Relaxed surfaces of Pt5P2 (C2/c)

Miller indices refer to the conventional cell with roughly a = 10.9 Å, b = 5.4 Å, c = 7.5 Å, beta = 99.6°. A slab's termination, or an adsorbate's site, needn't be the most stable one. Unless it was free, the lattice is the bulk crystal's, which may come from another functional.

A (010) slab with C added as an adsorbate (1 C, 16 P and 40 Pt atoms), relaxed in RPBE with the first 28 atoms held:
57
Lattice="7.5554 0 0 1.833 10.8585 0 0 0 24.1439" pbc="T T F"
P 5.833 1.764 5.852
P 7.333 9.094 5.852
Pt 5.017 3.758 6.627
Pt 8.149 7.101 6.627
Pt 0.464 1.486 6.704
Pt 7.67 4.376 6.679
Pt 5.496 6.482 6.679
Pt 5.147 9.372 6.704
Pt 3.402 1.481 6.85
Pt 2.805 5.429 6.758
Pt 2.208 9.378 6.85
P 2.061 3.26 7.301
P 3.55 7.599 7.301
Pt 5.667 0 7.397
P 6.276 3.699 8.554
P 6.89 7.159 8.554
Pt 1.889 0 8.669
Pt 7.03 1.636 9.306
Pt 6.136 9.223 9.306
Pt 4.184 4.217 9.477
Pt 1.427 6.642 9.477
Pt 4.289 1.272 9.595
Pt 1.485 3.752 9.551
Pt 4.126 7.106 9.551
Pt 8.877 9.587 9.595
Pt 6.583 5.429 10.055
P 2.024 1.672 10.298
P 3.586 9.187 10.298
P 5.831 1.756 11.306
P 7.334 9.106 11.307
Pt 2.81 5.43 11.609
Pt 0.528 1.267 12.066
Pt 5.254 3.82 12.08
Pt 7.92 7.043 12.077
Pt 5.083 9.596 12.067
Pt 7.984 4.188 12.163
Pt 5.187 6.679 12.165
Pt 3.255 1.626 12.364
Pt 2.357 9.236 12.366
Pt 5.67 0.002 12.798
P 2.511 3.687 13.109
P 3.104 7.176 13.108
P 5.945 3.453 14.319
P 7.256 7.432 14.321
Pt 1.887 0.004 14.356
Pt 7.075 1.496 14.83
Pt 6.085 9.373 14.826
C 5.662 0.007 15.026
Pt 4.296 1.551 15.044
Pt 1.197 3.72 15.016
Pt 3.87 4.36 14.98
Pt 1.754 6.5 14.99
Pt 4.414 7.15 15.017
Pt 8.863 9.311 15.045
Pt 6.585 5.447 15.237
P 2.092 1.796 15.879
P 3.514 9.072 15.88

A (010) slab with C added as an adsorbate (1 C, 16 P and 40 Pt atoms), relaxed in RPBE with the first 28 atoms held:
57
Lattice="7.5554 0 0 1.833 10.8585 0 0 0 24.1439" pbc="T T F"
P 5.833 1.764 5.852
P 7.333 9.094 5.852
Pt 5.017 3.758 6.627
Pt 8.149 7.101 6.627
Pt 0.464 1.486 6.704
Pt 7.67 4.376 6.679
Pt 5.496 6.482 6.679
Pt 5.147 9.372 6.704
Pt 3.402 1.481 6.85
Pt 2.805 5.429 6.758
Pt 2.208 9.378 6.85
P 2.061 3.26 7.301
P 3.55 7.599 7.301
Pt 5.667 0 7.397
P 6.276 3.699 8.554
P 6.89 7.159 8.554
Pt 1.889 0 8.669
Pt 7.03 1.636 9.306
Pt 6.136 9.223 9.306
Pt 4.184 4.217 9.477
Pt 1.427 6.642 9.477
Pt 4.289 1.272 9.595
Pt 1.485 3.752 9.551
Pt 4.126 7.106 9.551
Pt 8.877 9.587 9.595
Pt 6.583 5.429 10.055
P 2.024 1.672 10.298
P 3.586 9.187 10.298
P 5.81 1.688 11.334
P 7.382 9.201 11.35
Pt 2.813 5.422 11.594
Pt 5.117 9.596 12.017
Pt 0.522 1.272 12.058
Pt 5.262 3.755 12.092
Pt 7.931 7.109 12.072
Pt 7.967 4.22 12.167
Pt 5.224 6.641 12.189
Pt 3.249 1.626 12.339
Pt 2.375 9.208 12.347
Pt 5.675 0.015 12.966
P 2.489 3.687 13.097
P 3.131 7.147 13.082
P 5.817 3.247 14.342
P 7.356 7.575 14.31
Pt 3.7 10.779 14.276
Pt 7.209 1.494 14.779
Pt 6.626 5.412 14.845
Pt 6.048 9.411 14.854
Pt 8.82 9.446 14.948
Pt 4.219 1.5 14.952
Pt 1.259 3.774 15.043
Pt 3.893 4.389 14.963
Pt 4.435 7.123 15.015
Pt 1.745 6.523 15.079
C 4.166 9.226 15.506
P 2.015 1.734 15.799
P 2.862 8.468 16.42

A (010) slab (16 P and 40 Pt atoms), relaxed in RPBE with the first 28 atoms held:
56
Lattice="7.5554 0 0 1.833 10.8585 0 0 0 24.1439" pbc="T T F"
P 5.833 1.764 5.852
P 7.333 9.094 5.852
Pt 5.017 3.758 6.627
Pt 8.149 7.101 6.627
Pt 0.464 1.486 6.704
Pt 7.67 4.376 6.679
Pt 5.496 6.482 6.679
Pt 5.147 9.372 6.704
Pt 3.402 1.481 6.85
Pt 2.805 5.429 6.758
Pt 2.208 9.378 6.85
P 2.061 3.26 7.301
P 3.55 7.599 7.301
Pt 5.667 0 7.397
P 6.276 3.699 8.554
P 6.89 7.159 8.554
Pt 1.889 0 8.669
Pt 7.03 1.636 9.306
Pt 6.136 9.223 9.306
Pt 4.184 4.217 9.477
Pt 1.427 6.642 9.477
Pt 4.289 1.272 9.595
Pt 1.485 3.752 9.551
Pt 4.126 7.106 9.551
Pt 8.877 9.587 9.595
Pt 6.583 5.429 10.055
P 2.024 1.672 10.298
P 3.586 9.187 10.298
P 5.804 1.675 11.342
P 7.362 9.186 11.342
Pt 2.806 5.43 11.589
Pt 0.513 1.265 12.053
Pt 5.264 3.75 12.092
Pt 7.902 7.109 12.091
Pt 5.098 9.594 12.052
Pt 7.96 4.218 12.165
Pt 5.207 6.64 12.165
Pt 3.245 1.639 12.34
Pt 2.365 9.219 12.339
Pt 5.666 0.002 12.97
P 2.494 3.702 13.091
P 3.119 7.158 13.091
P 5.836 3.259 14.343
P 7.332 7.597 14.342
Pt 3.722 10.856 14.269
Pt 7.182 1.477 14.788
Pt 5.988 9.38 14.786
Pt 4.242 1.49 14.94
Pt 6.582 5.43 14.875
Pt 8.921 9.372 14.94
Pt 1.236 3.753 15.016
Pt 3.889 4.381 14.964
Pt 1.725 6.481 14.965
Pt 4.377 7.109 15.017
P 2.063 1.769 15.803
P 3.54 9.087 15.807

A (010) slab with O added as an adsorbate (1 O, 16 P and 40 Pt atoms), relaxed in RPBE with the first 28 atoms held:
57
Lattice="7.5554 0 0 1.833 10.8585 0 0 0 24.1439" pbc="T T F"
P 5.833 1.764 5.852
P 7.333 9.094 5.852
Pt 5.017 3.758 6.627
Pt 8.149 7.101 6.627
Pt 0.464 1.486 6.704
Pt 7.67 4.376 6.679
Pt 5.496 6.482 6.679
Pt 5.147 9.372 6.704
Pt 3.402 1.481 6.85
Pt 2.805 5.429 6.758
Pt 2.208 9.378 6.85
P 2.061 3.26 7.301
P 3.55 7.599 7.301
Pt 5.667 0 7.397
P 6.276 3.699 8.554
P 6.89 7.159 8.554
Pt 1.889 0 8.669
Pt 7.03 1.636 9.306
Pt 6.136 9.223 9.306
Pt 4.184 4.217 9.477
Pt 1.427 6.642 9.477
Pt 4.289 1.272 9.595
Pt 1.485 3.752 9.551
Pt 4.126 7.106 9.551
Pt 8.877 9.587 9.595
Pt 6.583 5.429 10.055
P 2.024 1.672 10.298
P 3.586 9.187 10.298
P 5.812 1.692 11.329
P 7.37 9.188 11.339
Pt 2.819 5.439 11.601
Pt 5.106 9.587 12.043
Pt 0.515 1.263 12.069
Pt 5.268 3.758 12.091
Pt 7.919 7.105 12.07
Pt 7.967 4.226 12.163
Pt 5.216 6.654 12.192
Pt 3.237 1.636 12.344
Pt 2.371 9.217 12.34
Pt 5.678 0.018 12.944
P 2.481 3.7 13.095
P 3.13 7.158 13.124
P 5.814 3.244 14.342
P 7.31 7.563 14.313
Pt 3.734 10.817 14.322
Pt 6.043 9.386 14.735
Pt 7.182 1.477 14.793
Pt 4.222 1.492 14.928
Pt 3.876 4.404 14.943
Pt 6.566 5.414 14.858
Pt 8.894 9.385 14.93
Pt 1.234 3.756 15.033
Pt 1.718 6.496 14.975
Pt 4.373 7.152 15.08
P 2.04 1.754 15.817
P 3.458 9.094 15.907
O 3.537 9.341 17.384
